Relaxed structures from a DFT study of an ordered monolayer of the silanetriol C12H25F3O3Si (O-H* + R-Si(OH)3 → O-Si(OH)2R* + H2O, R = 12,12,12-trifluorododecyl) on α-quartz SiO2(0001) with 9.7 geminal silanols per nm²

They can include metastable forms, forms that only their symmetry keeps from distorting, and reference structures, such as a clean host or a free molecule. Many lattices were held, and may come from another functional. Learned potentials proposed many of the starting structures, and made any amorphous part.

A slab (12 C, 3 F, 27 H, 14 O and 6 Si atoms), relaxed in rev-vdW-DF2 with the first 8 atoms held:
62
Lattice="-0.9199 4.7798 0 -4.5994 1.5933 0 0 0 48" pbc="T T F"
H -4.596 2.296 1.009
O -4.301 3.221 1
H -2.565 3.192 1.192
O -1.658 3.46 1.441
Si -0.493 2.562 2.098
O -4.122 5.293 2.697
O -0.869 1.538 3.291
Si -2.135 0.739 3.89
O -2.535 4.103 4.5
O -2.85 1.564 5.104
Si -2.887 3.071 5.711
O -4.355 3.38 6.327
O -1.821 3.243 6.926
Si -0.513 2.53 7.563
O -4.215 5.284 8.277
O -0.846 1.401 8.696
Si -2.977 5.326 9.342
O -2.481 3.789 9.678
H -3.2 3.345 10.218
O -2.481 1.181 10.781
H -1.561 3.527 11.079
O -4.096 2.909 11.616
H -4.853 3.489 11.891
O -1.049 3.46 11.941
Si -3.537 1.419 12.013
H -1.697 0.991 13.578
C -2.756 1.285 13.703
H -2.372 3.39 14.003
H -4.159 5.221 14.23
C -2.836 2.558 14.558
H -3.896 2.843 14.709
H -1.123 2.045 15.774
C -2.157 2.416 15.921
H -1.577 4.488 16.096
H -2.673 1.641 16.52
C -2.107 3.727 16.701
H -3.137 4.115 16.835
H -5.01 4.789 17.934
C -1.431 3.606 18.066
H -4.478 2.483 18.199
H -1.975 2.865 18.684
C -0.425 0.152 18.817
H -1.445 0.566 18.943
H -3.336 1.214 20.063
C -4.355 1.629 20.185
H -3.713 3.692 20.339
H -1.226 4.078 20.801
C -4.273 2.952 20.943
H -0.694 1.776 21.057
H -2.601 2.416 22.212
C -3.629 2.812 22.32
H -2.999 4.874 22.564
H -4.183 2.056 22.907
C -3.589 4.118 23.114
H -4.613 4.519 23.202
H -1.947 3.577 24.447
C -2.998 3.896 24.506
F -1.361 1.36 24.833
H -3.546 3.109 25.041
C -3.021 5.109 25.382
F -4.289 5.606 25.566
F -2.506 4.876 26.616

A slab (12 C, 3 F, 27 H, 14 O and 6 Si atoms), relaxed in rev-vdW-DF2 with the first 8 atoms held:
62
Lattice="-0.9199 4.7798 0 -4.5994 1.5933 0 0 0 48" pbc="T T F"
H -4.596 2.296 1.009
O -4.301 3.221 1
H -2.565 3.192 1.192
O -1.658 3.46 1.441
Si -0.493 2.562 2.098
O -4.122 5.293 2.697
O -0.869 1.538 3.291
Si -2.135 0.739 3.89
O -2.535 4.104 4.501
O -2.85 1.566 5.103
Si -2.888 3.072 5.712
O -4.356 3.382 6.325
O -1.824 3.241 6.929
Si -0.516 2.527 7.564
O -4.22 5.28 8.28
O -0.849 1.394 8.692
Si -2.981 5.325 9.344
O -2.477 3.793 9.688
H -3.194 3.336 10.216
O -2.488 1.192 10.775
H -1.574 3.552 11.117
O -4.082 2.916 11.65
H -4.858 3.474 11.911
Si -3.525 1.417 12.027
O -1.054 3.476 11.971
H -1.648 0.887 13.495
C -2.679 1.243 13.682
H -2.572 2.247 14.131
H -4.36 4.058 14.209
C -4.285 5.062 14.665
H -0.729 3.789 14.847
H -2.499 4.662 15.816
C -3.556 4.935 16.003
H -4.227 2.92 16.386
H -2.609 1.139 16.51
C -4.192 3.892 16.918
H -0.65 2.57 17.108
H -2.413 3.44 18.064
C -3.472 3.705 18.252
H -4.143 1.676 18.566
H -3.448 4.668 18.8
C -4.117 2.632 19.125
H -0.578 1.306 19.305
H -2.357 2.15 20.291
C -3.418 2.417 20.466
H -5.02 5.164 20.759
H -3.4 3.371 21.029
C -4.998 6.118 21.321
H -1.459 4.798 21.491
H -2.344 0.813 22.508
C -4.315 5.902 22.67
H -0.445 2.296 23.023
H -3.35 2.081 23.219
C -5.02 4.865 23.543
H -1.471 3.579 23.69
H -3.312 4.318 24.79
C -4.332 4.716 24.9
F -0.518 0.918 25.358
H -4.246 5.689 25.404
C -0.448 2.209 25.851
F -1.746 2.596 26.078
F -4.438 3.723 27.06

A slab (12 C, 3 F, 27 H, 14 O and 6 Si atoms), relaxed in rev-vdW-DF2 with the first 8 atoms held:
62
Lattice="-0.9199 4.7798 0 -4.5994 1.5933 0 0 0 48" pbc="T T F"
H -4.596 2.296 1.009
O -4.301 3.221 1
H -2.565 3.192 1.192
O -1.658 3.46 1.441
Si -0.493 2.562 2.098
O -4.122 5.293 2.697
O -0.869 1.538 3.291
Si -2.135 0.739 3.89
O -2.546 4.099 4.498
O -2.842 1.562 5.11
Si -2.887 3.069 5.714
O -4.36 3.349 6.337
O -1.81 3.265 6.92
Si -5.089 4.16 7.549
O -4.125 5.311 8.18
O -0.834 1.524 8.757
Si -2.988 5.425 9.341
O -2.34 3.976 9.764
H -2.894 3.239 10.112
O -2.653 1.399 10.678
H -1.696 4.299 11.322
O -4.084 4.036 12.096
O -1.204 4.592 12.136
Si -4.239 5.665 12.135
H -4.75 3.321 12.172
H -2.15 2.684 13.232
C -2.463 1.681 13.572
H -1.546 1.107 13.785
H -4.281 2.245 14.65
C -3.273 1.849 14.87
H -2.449 3.786 15.3
H -4.345 5.649 15.361
C -2.561 2.814 15.82
H -1.529 2.45 15.995
H -4.295 3.358 17.004
C -3.245 3.046 17.166
H -2.483 5.05 17.396
H -3.293 2.099 17.737
C -2.52 4.113 17.986
H -1.464 3.806 18.122
H -4.193 4.71 19.226
C -3.136 4.408 19.352
H -1.447 1.642 19.488
H -3.157 3.484 19.962
C -1.462 0.723 20.105
H -0.401 0.421 20.214
H -3.092 1.357 21.381
C -2.034 1.048 21.484
H -1.241 3.055 21.576
H -2.967 4.912 22.105
C -1.252 2.144 22.205
H -4.792 3.424 22.294
H -2.845 2.819 23.515
C -1.794 2.487 23.594
H -1.003 4.516 23.68
H -1.797 1.591 24.236
C -0.96 3.578 24.26
H -4.504 4.866 24.322
C -1.392 3.907 25.668
F -2.703 4.336 25.709
F -4.316 1.727 26.193
F -1.302 2.84 26.502

A slab (24 C, 6 F, 58 H, 40 O and 17 Si atoms), relaxed in rev-vdW-DF2 with the first 24 atoms held:
145
Lattice="-12.8783 0 0 0.9199 -4.7798 0 0 0 48" pbc="T T F"
O -7.061 -4.745 1
H -11.955 -4.077 1.009
O -11.66 -3.152 1
H -3.676 -2.483 1.009
O -3.381 -1.558 1
H -8.275 -0.89 1.009
H -5.324 -4.774 1.192
H -9.924 -3.181 1.192
H -1.645 -1.588 1.192
O -4.417 -4.506 1.441
O -9.017 -2.913 1.441
O -0.738 -1.32 1.441
Si -7.852 -3.812 2.098
Si 0.427 -2.218 2.098
Si -4.173 -0.625 2.098
O -2.282 -4.266 2.697
O -6.881 -2.673 2.697
O -11.481 -1.08 2.697
O 0.051 -3.242 3.291
O -4.549 -1.649 3.291
O -9.148 -0.056 3.291
Si -1.215 -4.04 3.89
Si -5.814 -2.447 3.89
Si -10.414 -0.854 3.89
O -5.366 -3.885 4.497
O -9.911 -2.256 4.544
O -1.584 -0.68 4.469
O -1.909 -3.226 5.108
O -6.529 -1.634 5.112
O -11.117 -0.007 5.109
Si -1.95 -1.708 5.677
Si -6.614 -0.132 5.717
Si -10.232 -3.296 5.761
O -3.472 -1.435 6.178
O -7.149 -4.711 6.413
O -11.695 -3.015 6.425
O -4.585 -4.669 6.886
O -0.912 -1.505 6.917
O -9.132 -3.116 6.957
Si -4.134 -0.584 7.391
Si -7.848 -3.86 7.623
Si 0.41 -2.174 7.592
O -2.182 -4.239 7.922
O -6.79 -2.774 8.22
O -11.524 -1.011 8.231
O -4.439 -1.581 8.633
O 0.004 -3.142 8.844
O -9.193 -0.035 8.877
Si -1.299 -4.014 9.281
Si -5.65 -2.412 9.321
Si -10.457 -0.883 9.465
O -9.842 -2.328 9.948
O -4.889 -3.659 10.038
H -2.157 -1.456 9.993
O -1.669 -0.588 9.978
H -5.211 -4.599 10.176
H -10.414 -3.092 10.2
H -3.196 -3.369 10.329
O -2.23 -3.117 10.314
O -6.283 -1.398 10.45
O -11.119 -0.101 10.749
H -8.583 -2.831 11.116
H -0.655 -1.791 11.235
O 0.155 -1.987 11.747
O -7.876 -2.993 11.794
Si -6.825 -1.723 12.018
H -7.179 -4.488 12.136
Si -11.836 -0.647 12.194
H 0.616 -3.488 12.313
O -7.498 -0.368 12.572
H -4.862 -3.016 12.665
H -4.101 -0.541 12.664
O -11.826 -4.238 12.8
H -9.884 -1.893 12.981
C -5.444 -2.209 13.143
C -10.664 -1.287 13.479
C -4.519 -1.049 13.558
H -8.565 -4.273 13.853
H -2.743 -2.248 13.867
H -5.886 -2.666 14.047
H -11.25 -2.02 14.066
H -5.106 -0.284 14.099
H -1.132 -4.614 14.183
C -3.371 -1.538 14.443
C -10.001 -0.278 14.427
H -8.409 -1.699 14.768
H -9.853 -4.537 15.02
C -2.493 -0.423 15.009
H -6.609 -4.186 15.209
H -3.798 -2.123 15.281
H -0.734 -1.649 15.291
C -8.991 -0.963 15.355
H -2.201 -4.504 15.597
H -11.99 -4.058 15.742
C -1.372 -0.969 15.892
C -7.098 -4.768 16.012
H -9.527 -1.551 16.126
H -6.407 -1.417 16.225
C 0.426 -4.675 16.536
H -7.648 -4.035 16.633
H -4.54 -3.885 16.586
H -1.814 -1.601 16.69
H -11.684 -1.213 16.84
C -6.933 -0.665 16.848
H -0.206 -3.986 17.131
H -9.932 -3.658 17.277
C -4.996 -4.457 17.419
C -12.285 -0.494 17.43
H -4.254 -1.055 17.594
H -7.398 -1.237 17.676
H -5.518 -3.71 18.047
C -10.437 -4.242 18.072
H -2.448 -3.519 18.096
H 0.114 -1.097 18.228
C -4.815 -0.348 18.238
H -9.706 -0.823 18.401
H -11.035 -3.511 18.65
C -2.927 -4.137 18.882
H -7.919 -3.287 18.899
H -5.276 -0.964 19.032
C -10.309 -0.101 18.984
H -2.151 -0.693 19.071
H -3.497 -3.437 19.521
C -8.463 -3.871 19.664
H -0.498 -3.125 19.714
C -2.766 -0.04 19.721
H -10.819 -0.698 19.763
H -7.703 -0.446 20.027
H -9.067 -3.154 20.246
C -0.948 -3.82 20.447
F -5.897 -2.751 20.526
H -3.248 -0.707 20.461
C -7.462 -4.564 20.592
H -0.083 -0.294 20.571
H -1.563 -3.208 21.13
C 0.165 -4.51 21.24
F -11.313 -2.568 21.212
H -8.903 -0.408 21.338
C -6.6 -3.599 21.362
C -11.859 -3.548 22.02
H -1.169 -0.449 21.967
F -5.668 -4.234 22.131
F -7.329 -2.795 22.192
F -10.809 -4.166 22.635
F 0.315 -2.887 22.988

A slab (24 C, 6 F, 58 H, 40 O and 17 Si atoms), relaxed in rev-vdW-DF2 with the first 24 atoms held:
145
Lattice="-8.2789 -1.5933 0 5.5193 -6.3731 0 0 0 48" pbc="T T F"
H -2.756 -7.263 1.009
O -2.461 -6.338 1
H 0.924 -4.077 1.009
O 1.218 -3.152 1
H -3.676 -2.483 1.009
O -3.381 -1.558 1
H -0.725 -6.367 1.192
H -5.324 -4.774 1.192
H -1.645 -1.588 1.192
O 0.182 -6.099 1.441
O -4.417 -4.506 1.441
O -0.738 -1.32 1.441
Si 1.347 -6.998 2.098
Si -3.253 -5.405 2.098
Si 0.427 -2.218 2.098
O 2.318 -5.86 2.697
O -2.282 -4.266 2.697
O -6.881 -2.673 2.697
O -3.629 -6.429 3.291
O 0.051 -3.242 3.291
O -4.549 -1.649 3.291
Si 3.385 -5.634 3.89
Si -1.215 -4.04 3.89
Si -5.814 -2.447 3.89
O -0.739 -5.481 4.464
O -5.325 -3.88 4.483
O -1.614 -0.663 4.534
O 2.643 -4.807 5.092
O -1.884 -3.197 5.122
O -6.487 -1.647 5.13
Si -1.054 -6.503 5.69
Si 2.638 -3.305 5.715
Si -1.927 -1.698 5.757
O -2.551 -6.344 6.289
O 1.205 -3.003 6.422
O -3.403 -1.418 6.391
O 0.041 -6.223 6.859
O -4.509 -4.717 6.863
O -0.848 -1.496 6.974
Si 1.363 -6.881 7.517
Si -3.21 -5.457 7.487
Si 0.473 -2.191 7.631
O -2.122 -4.359 7.966
O 2.339 -5.714 8.094
O -6.841 -2.657 8.318
O -3.589 -6.419 8.754
O -4.553 -1.402 8.808
O 0.059 -3.194 8.853
Si -1.247 -4.052 9.313
Si 3.353 -5.536 9.357
Si -5.621 -2.465 9.392
O -4.7 -3.804 9.588
H -5.116 -4.64 9.941
H -2.128 -1.468 9.974
O -0.75 -5.373 10.102
H -3.174 -3.33 10.14
O -2.21 -3.072 10.248
O -1.798 -0.535 10.158
O 2.695 -4.503 10.466
H -1.374 -5.832 10.716
O -6.098 -2.003 10.87
H -0.569 -1.602 11.348
O -2.411 -6.896 11.867
H -3.541 -4.73 11.922
H 3.203 -6.529 12.098
Si 2.654 -4.349 12.145
Si -7.139 -1.949 12.133
O 0.096 -1.652 12.068
H -3.291 -6.885 12.319
H -4.776 -3.625 12.476
H 0.669 -3.277 12.47
C -4.379 -4.64 12.635
O 3.261 -5.778 12.728
O 1.134 -4.131 12.675
H -4.339 -1.385 13.349
H -1.776 -4.35 13.456
H 0.123 -6.398 13.72
C -6.377 -1.974 13.825
H -2.671 -2.92 13.986
C -5.156 -1.061 14.023
C -3.804 -4.769 14.06
H -6.148 -3.009 14.135
C -2.496 -3.989 14.216
H -3.615 -5.831 14.31
H -7.197 -1.649 14.5
H -4.545 -4.421 14.805
H -2.613 -0.561 14.917
H 0.16 -3.718 14.979
H 1.935 -5.548 15.399
H -0.731 -2.281 15.502
C -4.638 -1.066 15.467
C -1.87 -4.118 15.603
C 2.149 -6.605 15.652
C -0.555 -3.35 15.739
H -1.695 -5.19 15.828
H -4.44 -2.111 15.777
H 0.083 -7.069 16.141
H 4.777 -6.258 16.4
H -2.588 -3.76 16.368
H 2.107 -3.073 16.498
H 3.88 -4.835 16.945
H 1.214 -1.628 16.994
C 2.758 -6.686 17.051
C 0.076 -3.463 17.125
C 4.068 -5.902 17.175
C 1.389 -2.691 17.252
H -2.574 -1.375 17.306
H 0.251 -4.53 17.367
H 2.035 -6.311 17.803
H -0.637 -3.09 17.888
H -1.523 -7.183 17.956
H -4.233 -3.959 18.015
H -2.447 -5.761 18.458
H -5.154 -2.52 18.474
C 4.715 -6.022 18.554
C 2.017 -2.779 18.642
C -2.262 -6.827 18.701
C -4.963 -3.575 18.756
H -0.61 -0.716 18.78
H 2.211 -3.838 18.898
H 3.999 -5.677 19.323
H 1.294 -2.416 19.398
H -2.293 -3.237 19.504
H 0.393 -6.515 19.574
H -3.205 -1.767 19.907
H -0.546 -5.078 20.003
C -1.667 -6.93 20.106
C -4.338 -3.621 20.151
C -3.037 -2.816 20.203
C -0.372 -6.134 20.276
H -4.141 -4.669 20.439
H -7.003 -1.621 20.35
H -2.411 -6.577 20.844
H -5.055 -3.228 20.894
F 2.438 -5.786 21.11
F -1.202 -2.103 21.538
C -2.387 -2.785 21.561
C 0.158 -6.208 21.709
F 1.204 -4.055 21.665
C 1.399 -5.386 21.93
H 0.404 -7.243 21.991
F -2.111 -4.046 22.031
H -0.596 -5.841 22.422
F -3.172 -2.191 22.512
F 1.859 -5.471 23.208

A slab (24 C, 6 F, 58 H, 40 O and 17 Si atoms), relaxed in rev-vdW-DF2 with the first 24 atoms held:
145
Lattice="-12.8783 0 0 0.9199 -4.7798 0 0 0 48" pbc="T T F"
O -7.061 -4.745 1
H -11.955 -4.077 1.009
O -11.66 -3.152 1
H -3.676 -2.483 1.009
O -3.381 -1.558 1
H -8.275 -0.89 1.009
H -5.324 -4.774 1.192
H -9.924 -3.181 1.192
H -1.645 -1.588 1.192
O -4.417 -4.506 1.441
O -9.017 -2.913 1.441
O -0.738 -1.32 1.441
Si -7.852 -3.812 2.098
Si 0.427 -2.218 2.098
Si -4.173 -0.625 2.098
O -2.282 -4.266 2.697
O -6.881 -2.673 2.697
O -11.481 -1.08 2.697
O 0.051 -3.242 3.291
O -4.549 -1.649 3.291
O -9.148 -0.056 3.291
Si -1.215 -4.04 3.89
Si -5.814 -2.447 3.89
Si -10.414 -0.854 3.89
O -5.353 -3.878 4.505
O -9.935 -2.271 4.519
O -1.578 -0.676 4.481
O -1.896 -3.222 5.11
O -6.55 -1.635 5.098
O -11.102 -0.011 5.124
Si -1.93 -1.708 5.69
Si -6.621 -0.136 5.71
Si -10.236 -3.289 5.755
O -3.458 -1.451 6.185
O -7.162 -4.689 6.385
O -11.684 -3.025 6.454
O -4.6 -4.718 6.891
O -9.12 -3.049 6.925
O -0.884 -1.512 6.929
Si -4.141 -0.615 7.396
Si -7.838 -3.799 7.579
Si 0.418 -2.2 7.634
O -2.213 -4.238 7.906
O -6.752 -2.727 8.151
O -11.507 -1.07 8.319
O -4.404 -1.623 8.645
O -8.292 -4.7 8.851
O -0.018 -3.191 8.858
Si -1.328 -4.061 9.268
Si -5.613 -2.5 9.289
Si -10.438 -0.763 9.517
O -4.871 -3.828 9.869
O -1.71 -0.693 9.872
H -2.252 -1.523 9.957
H -5.251 -4.727 10.058
O -9.707 -2.048 10.203
H -3.212 -3.507 10.326
O -2.256 -3.226 10.347
H -10.066 -2.956 10.403
O -6.216 -1.595 10.5
O -10.177 -4.621 10.722
H -0.61 -1.432 10.968
H -8.716 -1.212 11.474
O 0.103 -1.677 11.609
H 0.546 -3.162 12.144
Si -6.601 -1.539 12.137
O -8.066 -0.758 12.071
Si -11.92 -0.356 12.135
H -7.004 -3.873 12.391
H -4.226 -4.391 12.453
O -11.927 -3.92 12.648
O -6.658 -3.022 12.769
H -3.559 -1.624 12.833
H -10.146 -1.713 13.147
C -5.417 -0.478 13.084
C -10.866 -0.969 13.529
H -1.965 -4.159 13.624
C -4.146 -1.14 13.64
H -8.724 -3.947 13.711
H -5.989 -0.035 13.922
H -11.553 -1.556 14.171
H -4.427 -1.95 14.338
C -9.217 -4.686 14.365
C -3.274 -0.108 14.362
H -1.437 -1.261 14.491
H -8.436 -1.191 14.682
H -9.952 -4.112 14.957
H -3 -4.307 15.051
H 0.045 -3.703 15.143
H -6.874 -3.576 15.227
C -2.111 -0.692 15.162
C -9.08 -0.523 15.286
C -0.401 -4.384 15.893
H -2.503 -1.423 15.898
C -7.281 -4.269 15.988
H -9.572 -1.18 16.031
H -6.463 -0.778 16.104
H -12.395 -0.761 16.229
H -1.102 -3.769 16.491
H -4.809 -3.177 16.57
H -7.897 -3.646 16.666
H -10.968 -3.123 16.768
C -7.041 -0.106 16.771
C -0.222 -0.137 16.811
C -5.185 -3.841 17.376
H -4.305 -0.268 17.449
C -11.406 -3.806 17.523
H -7.436 -0.759 17.576
H -0.667 -0.816 17.566
H -10.531 -0.186 17.848
C -4.004 -4.44 18.138
H -12.111 -3.184 18.111
H -5.762 -3.185 18.058
H -2.689 -2.715 18.057
C -10.3 -4.331 18.437
H -9.046 -2.567 18.364
C -3.135 -3.384 18.821
H -5.304 -0.36 18.905
H -1.341 -4.579 19.059
C -9.499 -3.227 19.13
H -11.659 -0.22 19.2
H -7.727 -4.426 19.442
H -3.779 -2.743 19.452
C -2.028 -3.981 19.689
H -10.178 -2.584 19.719
H -0.807 -2.192 19.736
C -8.402 -3.784 20.038
H -7.122 -2.013 19.964
H -2.479 -4.688 20.413
C -1.238 -2.916 20.451
H 0.621 -4.042 20.663
C -7.587 -2.679 20.713
H -8.855 -4.429 20.811
F -5.603 -4.01 20.853
H -1.928 -2.349 21.102
C -0.118 -3.526 21.297
F -11.719 -1.497 21.332
H -8.222 -2.053 21.362
C -6.472 -3.216 21.572
H -0.515 -4.271 22.006
C -12.245 -2.508 22.114
F -5.714 -2.219 22.12
F -6.928 -3.989 22.603
F -11.192 -3.058 22.786
F -0.161 -1.892 23.042
